Relaxed structures: P63/mmc Lu(10-10) on Fd-3m Si(100)

3 cells of Lu(10-10) on 4 of Si(100), with [0001] along [001]; the film is strained by +3.5% and −0.5% in the plane and −1.4% along its normal. The learned potential PET-MAD placed the film on the substrate, for up to three pairs of terminations. DFT then relaxed up to 6 Å on each side of the interface, with the rest of the substrate held and the rest of the film rigid, and the same atoms of each slab alone.

The interface (H8Lu24Si68), relaxed in r2SCAN+rVV10:
100
Lattice="3.8403 3.8403 0 -7.6806 7.6806 0 0 0 48" pbc="T T F"
H -1.918 5.5 6.983
H 1.923 5.5 6.983
H -5.758 9.34 6.983
H -1.918 9.34 6.983
H -1.926 3.691 8.133
H 1.915 3.691 8.133
H -5.766 7.531 8.133
H -1.926 7.531 8.133
Si -1.921 2.223 8.357
Si 1.92 2.223 8.357
Si -5.761 6.063 8.357
Si -1.921 6.063 8.357
Si -0.001 1.896 9.648
Si -3.842 5.736 9.648
Si -0.001 5.736 9.648
Si -3.842 9.576 9.648
Si 0 3.818 11.005
Si -3.84 7.658 11.005
Si 0 7.658 11.005
Si -3.84 11.498 11.005
Si -1.921 3.842 12.36
Si 1.92 3.842 12.36
Si -5.761 7.683 12.36
Si -1.921 7.683 12.36
Si -1.92 1.92 13.715
Si 1.92 1.92 13.715
Si -5.76 5.76 13.715
Si -1.92 5.76 13.715
Si 0 1.92 15.073
Si -3.84 5.76 15.073
Si 0 5.76 15.073
Si -3.84 9.601 15.073
Si 0 0 16.431
Si -3.84 3.84 16.431
Si 0 3.84 16.431
Si -3.84 7.681 16.431
Si -1.92 3.84 17.788
Si 1.92 3.84 17.788
Si -5.76 7.681 17.788
Si -1.92 7.681 17.788
Si -1.92 1.92 19.146
Si 1.92 1.92 19.146
Si -5.76 5.76 19.146
Si -1.92 5.76 19.146
Si 0 1.92 20.504
Si -3.84 5.76 20.504
Si 0 5.76 20.504
Si -3.84 9.601 20.504
Si 0 0 21.862
Si -3.84 3.84 21.862
Si 0 3.84 21.862
Si -3.84 7.681 21.862
Si -1.92 3.84 23.219
Si 1.92 3.84 23.219
Si -5.76 7.681 23.219
Si -1.92 7.681 23.219
Si -1.92 1.92 24.577
Si 1.92 1.92 24.577
Si -5.76 5.76 24.577
Si -1.92 5.76 24.577
Si 0 5.76 25.89
Si -3.84 9.601 25.902
Si -0.001 1.977 25.974
Si -3.84 5.703 25.974
Si 3.825 3.832 27.25
Si -3.827 7.689 27.25
Si -0.009 3.949 27.343
Si 0.007 7.571 27.343
Si -5.761 7.68 28.563
Si 1.97 3.979 28.679
Si -1.972 7.539 28.678
Si -1.921 3.84 28.789
Si 1.428 1.933 29.826
Si -5.272 5.746 29.824
Si -0.92 2.066 30.065
Si -2.923 5.615 30.064
Lu 1.229 4.312 31.515
Lu -1.237 7.212 31.517
Lu -3.843 9.603 31.46
Lu -1.923 3.841 32.282
Lu 0.53 1.256 32.499
Lu -4.378 6.428 32.498
Lu -0.004 5.761 34.376
Lu 2.541 3.164 34.458
Lu -2.55 8.36 34.458
Lu -0.671 2.569 35.347
Lu -3.177 5.114 35.346
Lu -5.764 7.682 35.369
Lu 1.276 4.482 37.438
Lu -1.284 7.042 37.438
Lu -3.844 9.603 37.438
Lu 0.639 1.283 38.358
Lu -1.921 3.843 38.358
Lu -4.481 6.403 38.358
Lu 2.564 3.203 40.257
Lu 0.004 5.764 40.257
Lu -2.556 8.324 40.257
Lu -0.637 2.565 41.173
Lu -3.197 5.125 41.173
Lu -5.757 7.685 41.173

The strained slab of P63/mmc Lu(10-10) alone (Lu24), relaxed in r2SCAN+rVV10:
24
Lattice="3.8403 3.8403 0 -7.6806 7.6806 0 0 0 23.04" pbc="T T F"
Lu 1.277 4.483 6.589
Lu -1.284 7.043 6.589
Lu -3.844 9.603 6.589
Lu 0.637 1.282 7.612
Lu -1.923 3.842 7.612
Lu -4.484 6.403 7.612
Lu 2.557 3.203 9.449
Lu -0.004 5.763 9.449
Lu -2.564 8.323 9.449
Lu -0.643 2.562 10.448
Lu -3.203 5.123 10.448
Lu -5.763 7.683 10.448
Lu 1.276 4.483 12.535
Lu -1.284 7.044 12.535
Lu -3.844 9.604 12.535
Lu 0.639 1.284 13.454
Lu -1.921 3.844 13.454
Lu -4.481 6.404 13.454
Lu 2.564 3.205 15.354
Lu 0.004 5.765 15.354
Lu -2.556 8.325 15.354
Lu -0.637 2.566 16.27
Lu -3.197 5.126 16.27
Lu -5.757 7.686 16.27
